Relaxed point defects in ZnAs2Ba2 (Ibam)

Each is one defect in a periodic cell, named by the atoms that it adds and removes. Nearby atoms may have rearranged, and its site needn't be the most stable one. Unless it was free, the lattice is the bulk crystal's, which may come from another functional.

One As vacancy (As19Ba20Zn10, charge +3), loosely relaxed in r2SCAN+rVV10:
49
Lattice="-6.7154 3.4348 9.8191 6.7154 3.4348 9.8191 -6.7154 10.3045 -3.273" pbc="T T T"
Zn -6.888 10.165 -1.475
As -5.21 9.037 -0.097
Zn -6.73 10.313 1.605
As -1.367 1.448 3.216
Ba -4.839 8.226 3.224
As -8.146 8.949 3.218
Ba -1.942 11.525 3.199
Ba -1.85 4.788 3.254
As -1.44 8.242 3.283
As -5.277 11.695 3.258
Ba -8.556 12.439 3.283
Ba 1.905 2.161 3.426
Zn 0.004 6.864 4.916
Zn -6.729 10.304 4.888
Ba -4.797 5.59 6.389
Ba -8.582 8.218 6.538
As -5.269 8.937 6.513
As -8.168 11.694 6.526
Ba -4.846 12.383 6.538
As -1.383 12.437 6.543
Ba 1.877 4.79 6.561
As -1.428 5.496 6.577
As 1.448 8.235 6.559
Ba -1.869 8.964 6.554
Ba -11.584 11.512 6.553
Zn -6.745 10.301 8.142
Zn 0.002 6.897 8.188
Ba -1.777 4.765 9.825
As 1.404 5.474 9.845
Ba 4.717 5.527 9.821
As -1.459 8.22 9.848
Ba -4.841 8.345 9.805
As -8.127 8.881 9.808
Ba 1.882 8.974 9.835
As -5.282 11.671 9.813
Ba -8.564 12.379 9.793
Ba -1.944 11.545 9.898
Zn -0.004 6.888 11.493
Zn -6.733 10.314 11.474
Ba 1.897 4.774 13.111
As -1.41 5.486 13.129
As 1.444 8.257 13.099
As -5.255 8.935 13.09
Ba -1.866 8.984 13.122
Ba -4.847 12.403 13.103
As -5.215 15.893 13.174
Zn -0.003 6.868 14.754
As -1.368 8.312 16.424
Zn -0.169 6.724 17.828

One As vacancy (As19Ba20Zn10, charge +1), loosely relaxed in r2SCAN+rVV10:
49
Lattice="-6.7154 3.4348 9.8191 6.7154 3.4348 9.8191 -6.7154 10.3045 -3.273" pbc="T T T"
Zn -6.627 10.386 -1.866
As -5.243 8.997 -0.111
Zn -6.725 10.309 1.573
As -1.376 1.402 3.169
Ba -4.838 8.238 3.214
As -8.147 8.936 3.226
Ba -8.576 12.397 3.246
Ba -1.857 4.764 3.264
As -1.437 8.252 3.29
As -5.267 11.678 3.253
Ba -1.834 11.661 3.328
Ba 1.888 2.112 3.356
Zn -0.002 6.857 4.919
Zn -6.727 10.303 4.886
Ba -4.836 5.545 6.473
Ba -8.572 8.188 6.536
As -5.296 8.909 6.531
Ba -1.902 8.947 6.549
Ba -11.569 11.514 6.546
As -8.179 11.692 6.531
As -1.483 12.302 6.541
Ba -4.855 12.384 6.543
Ba 1.878 4.759 6.566
As -1.447 5.462 6.563
As 1.446 8.21 6.562
Zn -0.025 6.865 8.185
Zn -6.76 10.31 8.156
Ba -1.888 4.751 9.824
As 1.369 5.452 9.842
Ba 4.725 5.552 9.821
As -1.473 8.23 9.833
Ba -4.858 8.299 9.817
As -8.158 8.903 9.818
Ba 1.847 8.972 9.829
As -5.276 11.662 9.821
Ba -1.844 11.672 9.762
Ba -8.581 12.405 9.834
Zn -0.029 6.873 11.485
Zn -6.74 10.312 11.48
Ba 1.875 4.773 13.116
As -1.432 5.489 13.123
As 1.433 8.258 13.102
As -5.267 8.917 13.093
Ba -1.871 8.985 13.11
Ba -4.837 12.396 13.087
As -5.243 15.867 13.185
Zn -0.011 6.867 14.778
As -1.383 8.262 16.458
Zn 0.087 6.955 18.221

One Ba vacancy (As20Ba19Zn10, charge -2), relaxed in r2SCAN+rVV10:
49
Lattice="-6.7154 3.4348 9.8191 6.7154 3.4348 9.8191 -6.7154 10.3045 -3.273" pbc="T T T"
Zn -6.736 10.312 -1.611
As -5.276 8.899 0.004
Zn -6.721 10.33 1.656
Ba -4.759 8.194 3.235
As -1.379 8.332 3.212
As -8.093 8.884 3.241
As -1.477 1.403 3.322
Ba -1.824 4.818 3.251
As -5.259 11.739 3.256
Ba -1.86 11.673 3.302
As -5.156 4.899 3.398
Ba -8.527 12.534 3.443
Zn 0.106 6.962 4.841
Zn -6.663 10.266 4.879
As -1.407 5.535 6.372
As 1.557 8.354 6.443
Ba 1.875 4.897 6.529
Ba -8.562 8.217 6.511
As -5.185 8.908 6.537
Ba -1.735 8.955 6.541
As -8.111 11.579 6.522
Ba -4.892 12.407 6.535
Ba -11.469 11.715 6.567
As -1.468 12.357 6.574
Ba -4.729 5.541 6.685
Zn -6.685 10.259 8.171
Zn -0.545 6.337 8.469
Ba -8.554 12.513 9.627
As 1.348 5.413 9.822
Ba -4.854 8.145 9.825
As -1.529 8.22 9.816
Ba 1.748 8.786 9.817
As -8.175 8.918 9.816
Ba -1.886 11.639 9.82
As -5.266 11.727 9.775
As -5.348 4.828 9.872
Ba 4.808 5.54 9.851
Zn -0.591 6.309 11.152
Zn -6.7 10.364 11.405
Ba -4.8 5.521 13.044
As -5.201 8.958 13.034
Ba -4.764 12.495 13.037
Ba 1.85 4.909 13.094
Ba -1.75 8.935 13.09
As -5.237 15.836 13.137
As -1.454 5.52 13.261
Zn 0.073 6.952 14.79
As -1.435 8.288 16.413
Zn -0.003 6.895 18.048

One interstitial Zn atom (As20Ba20Zn11, charge +2), loosely relaxed in r2SCAN+rVV10:
51
Lattice="-6.7154 3.4348 9.8191 6.7154 3.4348 9.8191 -6.7154 10.3045 -3.273" pbc="T T T"
Zn -6.684 10.353 -1.654
As -5.245 8.93 -0.032
Zn -6.699 10.36 1.597
As -1.328 1.624 3.151
Ba -4.878 8.236 3.238
As -1.42 8.207 3.244
As -8.204 8.985 3.178
Ba -1.846 11.626 3.316
As -5.289 11.652 3.314
Ba -8.571 12.437 3.305
Ba -2.142 4.889 3.425
Zn -0.024 6.788 4.855
Zn -6.771 10.283 4.901
Ba 1.808 4.684 6.523
Ba -8.57 8.13 6.5
As 1.482 8.134 6.453
As -5.288 8.915 6.493
Ba -1.846 8.947 6.498
As -1.483 5.507 6.57
Ba -4.912 5.572 6.562
Ba -11.584 11.555 6.562
As -8.202 11.58 6.629
Ba -4.879 12.333 6.573
As -1.426 12.355 6.57
Zn 0.006 6.844 8.161
Zn -6.703 10.197 8.215
Ba -4.556 8.328 9.634
Ba 4.563 5.367 9.66
Ba -1.911 4.746 9.842
As 1.334 5.405 9.814
As -1.321 8.292 9.794
Ba 1.919 8.92 9.801
As -5.248 11.635 9.837
Ba -1.809 11.634 9.783
Ba -8.521 12.369 9.842
As -5.383 5.083 9.934
As -8.046 8.636 9.935
Zn -0.003 6.851 11.449
Zn -6.703 6.844 11.454
Zn -6.676 10.214 11.461
As -5.377 8.608 12.959
Ba 1.922 4.779 13.097
As -1.321 5.405 13.108
As 1.329 8.297 13.086
Ba -1.916 8.951 13.065
Ba -4.869 12.45 13.066
As -5.234 15.871 13.167
Ba -4.555 5.364 13.269
Zn -0.003 6.863 14.74
As -1.484 8.196 16.336
Zn -0.029 6.901 18.048

As in place of one Zn atom (As21Ba20Zn9, charge +3), relaxed in r2SCAN+rVV10:
50
Lattice="-6.7154 3.4348 9.8191 6.7154 3.4348 9.8191 -6.7154 10.3045 -3.273" pbc="T T T"
As -6.708 10.305 -1.637
As -5.332 9.029 -0.071
Zn -6.709 10.31 1.728
As -1.362 1.291 3.2
Ba -1.867 4.8 3.252
Ba -4.829 8.197 3.323
As -1.458 8.242 3.266
As -8.159 8.944 3.26
As -5.254 11.684 3.276
Ba -8.567 12.442 3.327
Zn -0.004 6.869 4.912
Zn -6.707 10.307 4.918
Ba -11.471 11.538 6.45
Ba -4.836 5.547 6.498
Ba -8.586 8.2 6.518
As -5.266 8.92 6.53
As -8.138 11.705 6.531
Ba 1.856 4.787 6.56
As -1.457 5.498 6.559
As 1.431 8.251 6.552
Ba -1.872 8.941 6.57
Ba -4.864 12.424 6.561
As -1.363 12.449 6.621
Zn -0.007 6.872 8.194
Zn -6.717 10.285 8.163
Ba 4.762 5.628 9.721
Ba -1.837 4.774 9.847
As 1.433 5.5 9.836
Ba -4.859 8.217 9.821
As -1.448 8.245 9.846
As -8.162 8.929 9.798
Ba 1.857 8.958 9.816
As -5.283 11.675 9.8
Ba -8.551 12.402 9.798
As -5.334 4.711 9.89
Ba -1.954 11.55 9.915
Zn -6.723 10.307 11.447
Zn -0.001 6.885 11.477
Ba -8.568 15.038 13.037
Ba 1.851 4.746 13.079
As -1.422 5.468 13.108
As 1.448 8.256 13.108
As -5.283 8.927 13.086
Ba -1.876 8.97 13.126
Ba -4.864 12.389 13.076
As -5.252 15.797 13.09
Ba -4.754 5.638 13.193
Zn 0.009 6.868 14.718
As -1.445 8.229 16.38
Zn 0.007 6.863 17.913
